Relaxed structures: amorphous SiO2/HfO2 with an oxide layer of 75% Ba and 25% Zr

Each slab has the added oxide between SiO2 below and HfO2 above. Learned potentials melted, quenched and relaxed it. DFT then relaxed only its middle, for up to 12 steps.

A slab (Ba6Hf24O106Si24Zr2), relaxed in r2SCAN:
162
Lattice="10.5 0 0 0 10.5 0 0 0 30" pbc="T T F"
O 2.17 0.05 5.441
O 9.89 1.242 5.401
O 4.675 0.869 5.467
O 7.197 1.579 5.644
O 4.207 8.718 5.803
O 5.341 3.475 5.922
Si 0.76 0.581 6.094
Si 3.661 10.243 6.071
Si 5.706 1.906 6.186
O 4.379 6.017 6.181
O 2.787 3.875 6.283
Si 8.631 1.666 6.394
Si 4.265 4.461 6.636
Si 4.683 7.5 6.793
O 0.191 9.733 6.801
O 1.183 1.843 7.019
O 8.65 3.185 6.983
O 0.354 4.46 6.952
O 6.298 7.531 7.055
Si 1.56 3.396 7.231
O 8.454 5.859 7.358
O 8.646 0.603 7.636
Si 9.352 4.511 7.587
O 3.704 10.429 7.697
O 5.608 1.663 7.803
Si 7.62 7.162 7.942
O 8.622 8.437 7.939
Si 9.533 9.768 7.943
O 3.813 7.754 8.149
O 4.452 4.374 8.26
Si 4.726 0.668 8.727
O 2.054 3.38 8.776
O 2.504 5.843 9.128
O 9.582 4.357 9.183
Si 3.176 4.389 9.325
O 10.179 9.905 9.401
O 7.098 6.848 9.453
Si 3.304 7.187 9.532
O 5.779 10.251 9.557
O 3.88 1.462 9.874
O 2.155 8.098 10.177
O 10.377 6.569 10.368
O 4.599 6.89 10.453
Ba 7.983 2.079 10.634
Si 9.96 5.019 10.613
O 1.668 0.352 10.781
Si 6.185 7.046 10.798
O 3.325 4.285 10.933
Si 0.186 10.218 10.937
Si 3.144 0.795 11.205
O 0.712 4.217 11.243
Si 1.016 7.436 11.154
Si 5.712 10.017 11.22
O 8.638 4.574 11.419
O 6.367 8.54 11.424
O 4.105 10.008 11.565
O 9.615 0.598 11.678
O 0.348 8.778 11.772
Si 2.076 4.758 11.935
O 6.537 0.589 12.033
O 6.573 6.023 11.96
O 1.873 6.386 12.079
O 3.048 1.742 12.476
Si 8.01 5.454 12.716
O 9.016 6.644 12.93
O 2.344 4.118 13.361
Ba 8.459 9.008 13.611
Si 3.331 2.827 13.693
O 4.817 3.332 13.728
O 7.517 4.439 13.809
Ba 5.308 5.74 14.662
Ba 6.749 2.132 14.807
O 2.844 2.127 15.06
O 10.1 10.166 15.33
O 7.32 7.353 15.513
Ba 1.963 10.127 15.478
O 7.229 10.195 15.66
O 3.454 7.423 16.188
O 3.463 4.709 16.439
O 8.798 2 16.643
O 9.062 4.705 16.787
Hf 8.794 10.398 16.777
O 5.083 1.855 16.928
Zr 3.296 2.744 17.033
O 6.382 5.234 16.951
Zr 8.164 6.529 17.004
Si 3.033 6.156 17.095
Ba 5.578 8.81 17.298
O 1.852 1.306 17.402
O 9.287 8.433 17.384
Si 8.753 3.327 17.521
O 1.479 6.035 17.526
O 7.236 0.145 18.482
O 7.376 3.301 18.488
O 4.025 6.269 18.504
O 6.951 6.929 18.702
O 9.801 0.044 18.759
O 4.457 0.075 18.785
O 9.87 3.239 18.77
O 1.944 3.449 18.776
Hf 5.901 5.076 18.824
Hf 5.82 1.543 18.931
O 4.61 3.377 18.856
O 9.593 6.577 18.987
Hf 0.163 8.509 18.99
Hf 0.809 1.482 19.123
Hf 0.72 5.209 19.27
O 1.671 9.911 19.355
O 1.534 7.219 19.758
Hf 8.316 10.431 20.326
Hf 3.277 3.368 20.427
O 7.305 5.046 20.4
Hf 3.331 6.731 20.45
Hf 8.168 6.98 20.425
Hf 3.352 10.394 20.388
O 7.253 1.679 20.545
Hf 8.507 3.331 20.465
O 2.136 1.629 20.586
O 7.279 8.746 20.595
O 2.11 5.029 20.72
O 9.775 8.629 20.747
O 4.634 1.614 20.824
O 9.846 1.614 20.84
O 4.643 5.129 20.83
O 4.166 8.547 20.808
O 9.903 4.882 20.891
O 3.42 3.33 22.52
O 8.671 3.324 22.516
O 3.413 6.839 22.524
O 8.665 6.834 22.517
O 3.411 10.337 22.521
O 8.661 10.335 22.515
O 0.698 3.332 22.708
O 5.948 3.332 22.708
O 0.691 6.834 22.715
O 5.94 6.835 22.718
O 0.689 10.335 22.715
O 5.939 10.333 22.717
Hf 4.827 1.584 23.003
Hf 10.077 1.583 23
Hf 4.831 5.081 23.005
Hf 10.082 5.079 22.999
Hf 4.824 8.585 23.009
Hf 10.076 8.584 23.001
Hf 2.164 3.332 24.103
Hf 7.415 3.329 24.099
Hf 2.162 6.834 24.106
Hf 7.415 6.832 24.102
Hf 2.16 10.335 24.105
Hf 7.412 10.332 24.101
O 1.012 1.587 24.53
O 3.455 1.584 24.478
O 6.265 1.585 24.529
O 8.705 1.579 24.474
O 1.018 5.081 24.529
O 3.459 5.083 24.474
O 6.27 5.08 24.529
O 8.71 5.078 24.468
O 1.013 8.584 24.529
O 3.453 8.589 24.481
O 6.265 8.583 24.532
O 8.705 8.584 24.472

A slab (Ba6Hf24O106Si24Zr2), relaxed in r2SCAN:
162
Lattice="10.5 0 0 0 10.5 0 0 0 30" pbc="T T F"
O 2.688 8.373 5.414
O 8.114 7.74 5.511
O 5.634 8.903 5.454
O 8.917 5.226 5.746
O 0.233 7.231 5.735
O 9.83 2.774 5.958
O 2.514 5.866 6.084
Si 4.132 8.754 6.116
O 1.936 1.716 6.234
O 7.098 3.295 6.162
Si 9.237 6.753 6.174
Si 1.753 7.309 6.261
Si 7.04 8.724 6.258
O 4.581 2.198 6.423
O 4.945 4.82 6.404
Si 8.638 3.799 6.459
O 7.721 10.191 6.477
O 3.812 10.216 6.724
O 10.269 0.332 6.83
Si 0.407 1.832 6.786
Si 5.612 3.394 6.828
Si 3.354 1.25 6.935
Si 3.883 5.871 6.979
O 4.424 7.41 7.004
Si 8.854 0.055 7.59
O 9.16 6.843 7.797
O 6.888 8.104 7.779
O 1.863 7.658 7.881
O 8.757 3.938 8.086
O 0.353 2.418 8.324
O 8.46 1.379 8.439
O 5.71 3.415 8.432
O 3.043 1.366 8.504
O 3.432 5.638 8.534
O 9.001 9.326 8.634
Si 8.254 7.881 8.651
Si 9.342 2.672 8.917
Si 2.546 6.866 9.159
Si 3.154 2.057 9.963
Si 5.647 3.679 10.029
O 1.431 6.047 10.075
O 7.674 7.373 10.079
O 3.319 7.919 10.09
O 4.024 3.42 10.186
O 6.457 5.088 10.27
O 9.297 5.475 10.262
O 1.717 2.529 10.539
O 9.595 2.532 10.524
O 10.296 8.01 10.477
O 0.44 0.147 10.553
Si 7.783 5.897 10.761
Si 0.019 6.436 10.775
O 3.687 0.887 10.925
Si 0.419 1.689 11.044
O 6.309 2.707 11.162
Si 0.224 9.273 11.454
Si 3.207 8.113 11.726
O 1.717 8.767 12
O 4.324 9.233 12.223
Si 4.026 0.322 12.392
O 7.897 5.892 12.391
O 0.063 6.158 12.381
O 3.468 6.753 12.479
O 0.532 1.769 12.65
Si 5.733 2.754 12.741
Ba 2.219 4.484 12.651
O 9.749 9.527 12.66
O 4.671 3.912 12.914
O 5.295 1.148 12.975
O 2.779 0.433 13.422
Si 9.278 5.642 13.408
O 6.883 3.018 13.865
O 9.559 4.151 13.855
Si 1.497 1.31 13.976
Ba 5.579 6.493 14.011
Ba 8.75 1.168 14.064
O 2.073 2.704 14.479
O 9.232 6.678 14.611
Ba 0.723 8.399 14.689
O 0.527 0.459 14.879
O 3.676 7.681 15.284
O 4.724 2.192 15.732
Zr 6.288 3.352 15.82
O 1.957 4.923 15.945
O 4.597 4.853 16.062
Ba 4.612 10.142 16.21
Zr 3.041 3.133 16.289
O 7.383 1.821 16.57
Ba 10.026 4.935 16.611
Hf 3.175 6.355 16.564
O 2.461 1.3 16.807
O 7.261 4.761 16.861
O 6.502 8.558 16.933
O 1.399 7.515 17.083
O 0.791 2.911 18.345
O 3.447 3.169 18.386
O 3.508 7.018 18.43
O 3.421 9.973 18.541
O 8.676 10.185 18.46
Hf 7.61 1.487 18.588
O 8.746 3.28 18.579
Hf 7.273 8.65 18.642
O 0.87 10.22 18.58
O 8.269 6.72 18.65
Hf 1.938 8.502 18.725
Hf 2.042 1.428 18.754
Hf 7.349 4.779 18.855
O 6.146 0.119 19.011
O 6.245 2.912 19.181
O 5.588 5.255 19.625
O 0.316 5.171 19.745
O 5.714 8.25 19.942
Hf 10.181 3.241 20.015
Hf 4.454 3.413 20.024
O 0.474 8.214 20.04
Hf 4.596 10.039 20.122
Hf 9.945 10.221 20.1
Hf 4.368 6.708 20.177
Hf 9.648 6.681 20.187
O 0.679 1.443 20.431
O 3.591 1.46 20.442
O 8.588 1.412 20.477
O 8.402 4.958 20.642
O 3.187 8.468 20.615
O 8.519 8.576 20.612
O 3.291 4.985 20.656
O 4.453 3.229 22.247
O 9.704 3.221 22.249
O 4.459 6.721 22.247
O 9.708 6.724 22.246
O 4.458 10.219 22.25
O 9.707 10.221 22.249
O 1.928 3.222 22.444
O 7.178 3.222 22.443
O 1.934 6.724 22.439
O 7.183 6.723 22.446
O 1.931 10.223 22.444
O 7.181 10.221 22.441
Hf 3.044 1.473 22.733
Hf 8.296 1.472 22.733
Hf 3.047 4.973 22.731
Hf 8.295 4.972 22.732
Hf 3.05 8.473 22.733
Hf 8.3 8.473 22.734
Hf 0.458 3.221 23.833
Hf 5.708 3.223 23.831
Hf 0.465 6.722 23.828
Hf 5.712 6.722 23.833
Hf 0.462 10.22 23.832
Hf 5.715 10.22 23.831
O 4.418 1.478 24.202
O 9.667 1.473 24.206
O 4.415 4.975 24.207
O 9.668 4.975 24.203
O 4.423 8.472 24.207
O 9.674 8.474 24.206
O 1.608 1.471 24.26
O 6.858 1.471 24.256
O 1.609 4.973 24.254
O 6.857 4.971 24.257
O 1.615 8.471 24.256
O 6.864 8.474 24.258

A slab (Ba6Hf24O106Si24Zr2), relaxed in r2SCAN:
162
Lattice="10.5 0 0 0 10.5 0 0 0 30" pbc="T T F"
O 8.064 9.692 5.354
O 6.904 7.275 5.596
O 8.141 2.042 5.796
O 1.685 6.778 5.865
O 9.667 7.594 5.87
O 1.143 9.414 5.859
O 4.306 6.373 5.992
Si 8.178 8.204 6.059
O 1.596 1.596 6.173
O 2.412 4.269 6.233
Si 8.206 0.493 6.349
Si 0.683 7.931 6.393
O 10.346 3.455 6.548
Si 2.838 5.842 6.519
Si 5.647 7.048 6.648
Si 0.858 0.258 6.741
Si 1.409 3.101 6.806
O 9.749 0.4 6.863
Si 8.802 3.103 6.872
O 8.108 4.556 7.047
O 6.993 0.261 7.444
O 5.395 8.51 7.377
O 7.948 8.412 7.68
O 6.148 6.028 7.796
O 0.767 7.976 8.024
O 2.857 6.079 8.113
Si 6.639 9.309 8.113
O 8.52 2.298 8.269
O 1.36 10.481 8.264
O 1.627 2.932 8.393
Si 7.375 5.182 8.364
O 4.095 3.392 8.955
Si 2.757 4.389 8.989
Si 0.899 9.18 9.114
O 6.852 3.969 9.298
O 8.303 6.14 9.271
O 3.794 0.686 9.584
Si 7.489 2.539 9.566
O 6.584 9.443 9.723
O 6.122 1.704 9.771
O 2.324 8.885 9.841
Si 4.533 2.108 9.914
O 10.247 9.396 10.199
O 2.214 4.631 10.416
Si 3.229 9.995 10.598
Ba 0.794 2.02 10.71
Si 7.941 6.525 10.802
O 8.355 2.589 10.961
O 6.474 7.227 11.012
Si 6.034 8.801 11.125
O 4.456 9.078 11.186
O 4.114 2.494 11.427
O 9.131 7.374 11.415
O 10.256 4.237 11.58
O 7.708 5.133 11.594
O 2.4 0.213 11.743
Si 10.116 8.649 11.706
Si 8.763 3.923 11.919
O 0.969 8.165 12.356
Ba 1.545 5.693 12.591
O 6.624 9.298 12.564
O 9.301 9.72 12.569
Si 3.628 2.89 12.934
O 6.809 1.739 13.169
O 10.16 1.727 13.234
O 2.01 2.66 13.172
O 3.936 4.408 13.233
O 8.487 3.812 13.523
Zr 8.493 0.684 13.574
Ba 6.025 5.631 13.785
O 4.261 1.753 13.948
Ba 2.523 9.614 13.99
Si 0.798 2.32 14.233
O 4.875 8.056 14.229
Si 6.233 8.889 14.17
Si 5.794 1.503 14.393
O 9.663 6.096 14.375
Si 9.359 4.552 14.731
O 0.293 3.753 14.824
O 7.513 8.152 14.841
O 6.072 10.416 14.782
O 1.133 1.22 15.356
O 0.392 8.902 15.434
O 8.607 0.487 15.503
O 6.215 2.293 15.733
Hf 9.384 7.661 15.783
O 8.376 4.366 15.971
O 5.313 5.112 16.14
Hf 10.439 0.082 16.697
Zr 6.719 4.168 17.045
Hf 6.966 0.831 17.13
O 9.821 6.372 17.164
Ba 3.825 6.76 17.313
O 5.2 10.434 17.279
O 9.207 9.056 17.368
O 9.369 1.447 17.742
O 6.739 2.531 18.312
O 1.038 10.242 18.389
O 0.94 3.738 18.504
O 5.737 7.761 18.58
O 6.891 5.221 18.676
O 1.171 7.164 18.761
O 7.061 10.351 18.83
Hf 10.453 5.42 18.905
Hf 5.086 9.653 19.144
Hf 10.097 8.518 19.151
Hf 10.213 2.337 19.314
O 9.077 4.083 19.495
O 3.565 5.761 19.585
O 3.784 0.685 19.736
O 8.826 7.064 19.684
O 3.344 8.674 19.745
Hf 6.843 6.908 20.006
Ba 3.351 3.317 20.226
O 9.424 10.015 20.151
Hf 2.08 10.376 20.235
Hf 7.245 3.514 20.265
Hf 2.332 6.976 20.438
Hf 7.736 0.295 20.608
O 8.707 2.031 20.637
O 1.09 1.658 20.662
O 0.876 5.505 20.784
O 6.292 8.917 20.837
O 6.183 1.862 20.891
O 0.979 8.702 20.865
O 6.219 5.197 20.964
O 2.16 0.043 22.528
O 7.409 0.049 22.536
O 7.415 3.547 22.537
O 2.16 3.55 22.529
O 2.164 7.046 22.529
O 7.415 7.04 22.534
O 4.884 0.049 22.731
O 10.13 0.046 22.72
O 4.885 3.546 22.722
O 10.136 3.55 22.733
O 4.888 7.046 22.73
O 10.136 7.05 22.725
Hf 0.746 1.796 23.009
Hf 6 1.798 23.02
Hf 0.751 5.3 23.014
Hf 6.002 5.295 23.017
Hf 0.749 8.8 23.01
Hf 5.998 8.797 23.017
Hf 3.409 0.046 24.115
Hf 8.663 0.046 24.117
Hf 3.412 3.546 24.113
Hf 8.664 3.547 24.123
Hf 3.412 7.045 24.116
Hf 8.665 7.046 24.118
O 2.113 1.796 24.481
O 4.554 1.801 24.541
O 7.366 1.8 24.496
O 9.808 1.792 24.537
O 2.114 5.301 24.491
O 4.556 5.292 24.536
O 7.367 5.296 24.495
O 9.81 5.301 24.542
O 2.117 8.798 24.485
O 4.558 8.796 24.541
O 7.369 8.796 24.487
O 9.811 8.799 24.538

A slab (Ba6Hf24O106Si24Zr2), relaxed in r2SCAN:
162
Lattice="10.5 0 0 0 10.5 0 0 0 30" pbc="T T F"
O 3.106 8.949 5.375
O 0.48 10.253 5.405
O 5.95 8.423 5.527
O 4.925 0.256 5.856
O 8.492 9.428 5.963
O 8.967 1.576 6.105
Si 4.584 9.181 6.053
Si 1.683 9.349 6.099
O 7.892 6.78 6.202
Si 9.61 0.079 6.283
Si 7.364 8.308 6.371
O 0.907 7.991 6.492
O 6.48 2.259 6.619
O 8.209 4.13 6.795
O 10.202 5.732 6.914
Si 8.014 2.541 7.027
Si 5.309 1.259 7.06
Si 8.597 5.654 7.146
O 3.987 2.076 7.429
O 2.145 10.183 7.41
Si 0.682 6.831 7.57
O 4.511 8.769 7.648
O 10.131 0.107 7.84
O 2.105 6.207 7.942
O 7.072 8.589 7.954
O 5.833 0.377 8.323
Si 1.116 0.447 8.404
O 1.533 2.036 8.389
O 8.243 2.182 8.599
Si 3.064 2.583 8.627
Si 5.747 9.278 8.593
O 3.358 4.165 8.694
O 8.265 6.064 8.695
O 0.012 7.313 8.975
Si 2.675 5.5 9.262
Si 9.275 6.753 9.818
O 0.906 0.016 9.939
O 3.709 2.055 10.061
O 5.578 8.687 10.069
Si 8.414 2.571 10.16
O 9.962 3.126 10.156
O 1.482 4.866 10.176
O 3.475 6.479 10.264
O 2.996 9.287 10.475
Ba 6.13 5.79 10.61
O 8.568 7.974 10.577
O 7.42 3.655 10.776
Si 0.179 4.319 10.946
O 9.648 5.614 10.904
O 8.34 1.149 10.953
Si 4.456 9.151 11.159
Si 1.785 10.109 11.207
O 4.904 0.136 11.577
Si 3.906 1.444 11.56
O 2.435 0.888 11.956
Si 3.404 6.613 11.99
O 4.294 7.986 12.244
Si 8.419 8.114 12.224
O 1.035 9.271 12.336
O 0.48 3.819 12.433
Si 8.347 0.827 12.541
O 4.226 5.365 12.459
O 1.898 6.82 12.572
O 7.25 7.128 12.633
O 4.544 2.346 12.735
O 8.337 9.688 12.676
O 9.781 7.494 12.919
O 7.029 1.501 13.201
O 9.627 1.586 13.185
Si 0.836 7.912 13.24
Ba 7.842 4.65 13.441
Si 0.166 2.767 13.736
Si 5.622 1.857 13.928
O 1.494 2.191 14.327
O 9.858 3.813 14.678
Ba 3.2 4.305 14.688
O 5.039 0.631 14.786
O 5.843 3.212 14.792
O 0.928 8.124 14.802
Ba 8.695 8.108 15.644
Ba 2.38 10.427 15.684
O 7.875 0.143 15.907
O 7.903 5.422 15.941
O 3.242 7.528 15.913
O 6.186 8.349 16.054
O 5.109 5.624 16.236
Hf 5.945 10.233 16.411
O 3.274 2.365 16.507
Hf 6.399 4.175 16.57
Hf 9.665 4.539 16.682
O 1.368 4.697 16.694
O 8.041 3.036 16.77
O 10.14 6.588 16.966
Hf 1.646 7.008 16.957
O 10.449 2.217 17.136
Zr 4.79 7.328 17.226
Hf 8.615 1.226 17.437
Zr 1.811 2.86 17.581
O 1.538 8.862 17.683
O 4.462 9.532 17.711
O 6.629 0.424 18.188
O 5.805 3.946 18.413
O 3.071 6.449 18.362
O 9.449 10.166 18.464
O 9.413 4.662 18.659
O 6.072 7.832 18.948
O 2.14 0.908 18.962
O 8.442 2.007 19.424
O 2.251 3.692 19.395
Hf 2.089 9.312 19.539
Hf 5.749 9.627 19.556
Ba 9.201 7.215 19.914
O 1.359 7.444 20.009
Hf 2.284 5.672 20.195
Hf 9.351 0.423 20.278
Hf 9.377 3.609 20.276
Hf 5.567 3.679 20.29
O 4.348 2.166 20.511
O 3.91 9.602 20.529
Hf 2.353 1.997 20.567
O 0.236 2.108 20.613
O 7.584 9.866 20.702
O 7.513 4.292 20.817
O 0.481 4.881 20.837
O 4.115 4.943 20.803
O 0.569 9.885 20.765
O 2.282 0.81 22.42
O 5.783 0.809 22.424
O 9.283 0.811 22.424
O 2.284 6.062 22.43
O 5.783 6.058 22.427
O 9.287 6.062 22.427
O 2.287 3.534 22.619
O 5.785 3.531 22.621
O 9.286 3.534 22.624
O 2.286 8.783 22.622
O 5.786 8.781 22.618
O 9.285 8.783 22.62
Hf 0.536 4.649 22.911
Hf 4.036 4.648 22.909
Hf 7.536 4.646 22.909
Hf 0.534 9.897 22.905
Hf 4.037 9.895 22.904
Hf 7.537 9.897 22.907
Hf 2.285 2.059 24.006
Hf 5.785 2.059 24.01
Hf 9.285 2.059 24.01
Hf 2.284 7.311 24.014
Hf 5.785 7.31 24.011
Hf 9.285 7.311 24.011
O 0.535 0.764 24.377
O 4.035 0.763 24.375
O 7.536 0.763 24.381
O 0.538 3.204 24.434
O 4.035 3.205 24.434
O 7.534 3.205 24.436
O 0.534 6.016 24.385
O 4.037 6.014 24.383
O 7.536 6.014 24.38
O 0.534 8.458 24.434
O 4.036 8.456 24.435
O 7.534 8.456 24.435

A slab (Ba6Hf24O106Si24Zr2), relaxed in r2SCAN:
162
Lattice="10.5 0 0 0 10.5 0 0 0 30" pbc="T T F"
O 5.563 3.87 5.405
O 8.309 4.967 5.419
O 2.836 3.386 5.639
O 0.028 6.51 5.678
O 0.514 9.245 5.794
O 0.252 3.848 5.902
O 1.137 1.319 6.097
Si 7.028 4.199 6.107
Si 9.777 5.136 6.141
O 6.629 0.207 6.299
O 9.182 0.542 6.318
O 7.637 2.713 6.315
Si 4.324 3.213 6.281
O 4.456 1.588 6.41
Si 1.472 2.885 6.376
Si 0.607 7.782 6.509
O 4.326 9.26 6.458
Si 0.201 0.11 6.63
Si 7.81 1.194 6.815
O 2.194 7.564 6.827
Si 5.103 0.162 6.851
O 6.644 5.121 7.402
Si 3.623 8.075 7.398
O 4.559 6.758 7.611
O 4.365 4.037 7.704
O 9.522 5.233 7.728
O 10.154 7.907 7.832
O 1.792 2.909 7.967
Si 5.218 5.362 8.17
O 0.399 10.289 8.251
O 7.838 1.337 8.417
O 5.194 0.178 8.459
O 3.38 8.829 8.823
Si 10.381 8.952 9.064
Si 9.671 4.448 9.166
O 8.237 3.701 9.331
Si 3.836 10.325 9.404
Si 1.909 2.632 9.515
O 2.706 1.082 9.566
Si 7.849 2.204 9.749
O 0.338 3.37 9.735
O 5.152 5.486 9.761
O 9.077 9.294 9.882
O 9.609 5.715 10.153
O 0.946 8.325 10.19
O 6.407 2.192 10.527
O 2.821 3.535 10.505
O 4.35 9.925 10.896
O 8.909 1.862 10.979
Zr 3.773 5.184 11.097
O 2.355 6.475 11.441
Si 9.146 5.867 11.678
Si 1.191 7.633 11.658
O 7.636 6.438 11.907
Si 6.268 1.765 12.087
O 6.475 0.136 12.238
O 10.266 6.898 12.248
Si 5.176 9.621 12.23
O 9.193 4.363 12.332
Ba 9.382 9.797 12.251
Si 8.982 2.77 12.37
O 4.724 2.093 12.54
O 5.661 8.117 12.543
O 5.097 5.525 12.58
O 1.467 8.699 12.801
Si 6.335 6.594 12.901
O 7.458 2.477 12.959
O 10.221 2.095 13.155
O 4.271 10.167 13.512
Si 3.89 1.276 13.726
O 2.252 1.38 13.715
Si 0.872 2.167 14.374
O 6.747 6.521 14.425
O 8.799 9.557 14.704
O 1.322 3.615 14.825
Ba 3.718 4.566 15.01
O 4.495 1.856 15.065
Ba 1.974 9.405 15.28
O 0.215 1.274 15.555
Ba 5.792 8.549 15.69
O 3.717 6.879 16.216
Hf 8.954 0.102 16.282
O 7.109 1.182 16.268
Ba 9.213 7.125 16.26
O 1.138 6.335 16.551
O 0.097 9.356 16.891
O 4.226 10.217 16.922
Zr 5.319 1.479 16.974
O 7.754 9.146 17.09
O 3.852 3.236 17.221
Si 2.507 6.745 17.265
Ba 0.6 3.788 17.561
O 2.393 8.116 18.173
O 8.994 2.753 18.513
O 2.769 5.579 18.466
O 6.011 2.832 18.613
O 9.051 5.469 18.553
O 9.295 0.16 18.702
O 5.829 0.262 18.749
O 5.768 8.202 18.69
O 2.268 0.083 18.804
O 5.93 5.381 18.766
Hf 4.332 4.125 18.918
O 9.32 8.101 18.869
Hf 0.498 9.356 18.89
Hf 4.086 9.438 18.928
Hf 7.581 9.243 19.095
Hf 7.654 4.082 19.154
O 0.751 2.514 19.904
O 3.949 2.55 20.132
Hf 9.39 1.571 20.159
Hf 9.391 6.602 20.239
Hf 2.257 1.354 20.339
Hf 5.908 1.498 20.331
Hf 2.289 6.586 20.338
Hf 5.758 6.793 20.259
O 3.936 7.846 20.341
O 0.772 7.868 20.289
O 7.521 7.775 20.518
O 7.608 2.644 20.638
O 0.504 0.079 20.72
O 4.144 0.052 20.704
O 7.542 0.101 20.7
O 4.086 5.286 20.727
O 0.604 5.382 20.723
O 7.672 5.296 20.78
O 2.328 1.22 22.385
O 5.833 1.217 22.384
O 9.331 1.221 22.385
O 2.337 6.47 22.398
O 5.836 6.469 22.398
O 9.339 6.474 22.404
O 2.332 3.943 22.59
O 5.835 3.942 22.587
O 9.334 3.946 22.593
O 2.337 9.19 22.582
O 5.835 9.188 22.583
O 9.336 9.193 22.591
Hf 0.585 5.061 22.886
Hf 4.084 5.058 22.878
Hf 7.584 5.061 22.884
Hf 0.586 10.308 22.867
Hf 4.085 10.306 22.865
Hf 7.584 10.306 22.869
Hf 2.331 2.468 23.973
Hf 5.833 2.468 23.972
Hf 9.332 2.468 23.974
Hf 2.338 7.724 23.98
Hf 5.835 7.722 23.981
Hf 9.338 7.725 23.987
O 0.58 1.173 24.342
O 4.083 1.175 24.336
O 7.581 1.174 24.341
O 0.582 3.615 24.407
O 4.082 3.616 24.402
O 7.581 3.615 24.406
O 0.593 6.427 24.362
O 4.088 6.427 24.353
O 7.586 6.427 24.359
O 0.59 8.871 24.4
O 4.086 8.872 24.401
O 7.584 8.87 24.402

A slab (Ba6Hf24O106Si24Zr2), relaxed in r2SCAN:
162
Lattice="10.5 0 0 0 10.5 0 0 0 29" pbc="T T F"
O 8.124 0.929 5.004
O 7.974 6.078 5.148
O 9.106 3.44 5.205
O 7.489 8.835 5.221
O 5.513 0.102 5.317
O 0.269 1.223 5.276
Si 9.298 1.867 5.642
Si 7.098 10.354 5.666
O 2.879 0.58 5.816
O 4.642 2.486 5.909
Si 8.251 4.642 5.927
O 5.643 7.14 5.941
Si 7.268 7.373 5.902
O 6.774 4.021 6.127
O 1.047 9.253 6.081
Si 1.318 0.357 6.197
Si 4.408 0.924 6.201
O 4.247 4.987 6.164
O 2.831 7.26 6.26
Si 5.257 3.793 6.596
Si 4.265 6.544 6.584
Si 1.547 7.996 6.987
O 7.22 0.104 7.278
O 9.171 1.807 7.262
O 9.016 5.047 7.316
O 0.276 7.023 7.27
O 8.074 7.434 7.335
O 1.049 0.831 7.734
O 4.71 0.629 7.791
Si 9.333 6.546 7.89
O 5.75 8.758 8.094
O 5.366 3.629 8.208
O 4.401 6.579 8.206
Si 6.03 10.327 8.332
Si 10.263 1.562 8.415
O 2.059 8.61 8.395
O 2.837 3.448 8.768
O 0.284 3.125 8.858
O 1.922 5.84 9.081
Si 5.073 7.68 9.155
Si 1.533 4.159 9.407
Si 4.338 3.616 9.463
O 9.508 6.45 9.491
Si 2.259 7.419 9.512
O 9.588 0.808 9.673
O 6.259 10.461 9.932
O 6.196 7.044 10.094
O 3.725 7.864 10.129
O 4.669 4.937 10.435
O 4.504 2.372 10.462
O 9.362 8.767 10.575
O 1.181 7.674 10.691
Si 10.06 7.316 10.8
O 1.31 4.186 10.967
Si 9.43 10.324 10.989
Ba 9.104 3.801 11.055
Si 5.843 5.866 11.197
O 7.003 2.62 11.322
Si 6.474 10.361 11.564
O 7.2 5.314 11.733
O 8.064 0.111 11.805
Si 5.51 2.433 11.765
O 0.194 0.148 11.905
O 9.94 6.434 12.099
O 6.084 8.93 12.22
O 5.484 0.871 12.402
Ba 2.381 5.865 12.358
O 5.033 6.571 12.482
O 4.859 3.484 12.83
O 2.457 0.39 13.273
Si 0.884 0.666 13.274
O 0.668 2.307 13.305
Si 5.386 7.951 13.336
O 3.985 8.492 13.936
Ba 8.298 5.879 14.092
O 2.372 4.187 14.358
O 0.166 0.021 14.571
Si 1.093 3.209 14.597
O 6.395 7.693 14.58
Zr 3.848 0.008 14.666
Hf 4.468 3.749 14.731
O 10.242 4.047 15.007
O 4.397 1.875 15.176
O 6.425 3.962 15.306
O 9.886 7.253 15.489
O 1.336 2.312 15.939
O 4.469 5.516 15.903
O 5.576 10.034 15.871
Ba 7.148 1.584 16.019
Ba 2.221 7.228 16.02
O 2.611 10.07 16.107
Hf 0.669 0.307 16.492
Zr 6.253 8.349 16.628
O 9.59 1.49 16.921
O 7.368 6.535 16.946
Hf 10.109 3.492 16.983
Hf 6.008 4.936 17.06
Hf 9.333 7.314 17.284
O 0.293 8.904 17.321
O 10.468 5.522 17.423
O 8.148 3.828 17.608
O 7.875 9.122 17.619
O 4.978 3.251 17.671
O 4.733 8.186 17.951
O 0.929 3.433 18.499
O 1.337 0.385 18.553
Ba 4.308 0.367 18.566
O 7.049 1.485 18.702
O 4.864 5.691 18.701
O 2.178 7.05 18.668
Hf 0.752 5.45 19.347
O 10.184 7.201 19.268
Hf 0.919 8.831 19.266
Hf 7.955 10.376 19.389
Hf 8.035 3.13 19.517
Hf 4.312 3.776 19.453
Hf 3.95 7.255 19.546
O 9.469 1.761 19.772
Hf 1.025 1.869 19.799
O 3.02 2.243 19.785
O 9.61 4.456 20.044
O 2.679 4.887 20.028
O 2.823 9.1 20.017
O 6.285 9.615 20.009
O 9.762 9.658 20.032
O 6.243 3.925 20.058
O 0.954 0.573 21.633
O 4.454 0.58 21.629
O 7.954 0.58 21.631
O 0.958 5.823 21.636
O 4.455 5.831 21.634
O 7.953 5.832 21.637
O 0.956 3.297 21.827
O 4.455 3.305 21.83
O 7.958 3.306 21.825
O 0.954 8.547 21.818
O 4.455 8.554 21.831
O 7.954 8.554 21.83
Hf 2.705 4.418 22.119
Hf 6.206 4.423 22.115
Hf 9.708 4.421 22.118
Hf 2.703 9.667 22.111
Hf 6.204 9.671 22.117
Hf 9.705 9.669 22.112
Hf 0.954 1.829 23.218
Hf 4.453 1.832 23.215
Hf 7.955 1.836 23.214
Hf 0.955 7.084 23.216
Hf 4.454 7.082 23.22
Hf 7.954 7.086 23.221
O 2.703 0.537 23.583
O 6.202 0.542 23.586
O 9.703 0.539 23.585
O 2.703 2.979 23.647
O 6.207 2.983 23.639
O 9.705 2.982 23.644
O 2.707 5.79 23.59
O 6.203 5.792 23.589
O 9.705 5.792 23.589
O 2.699 8.232 23.642
O 6.205 8.234 23.648
O 9.708 8.234 23.641
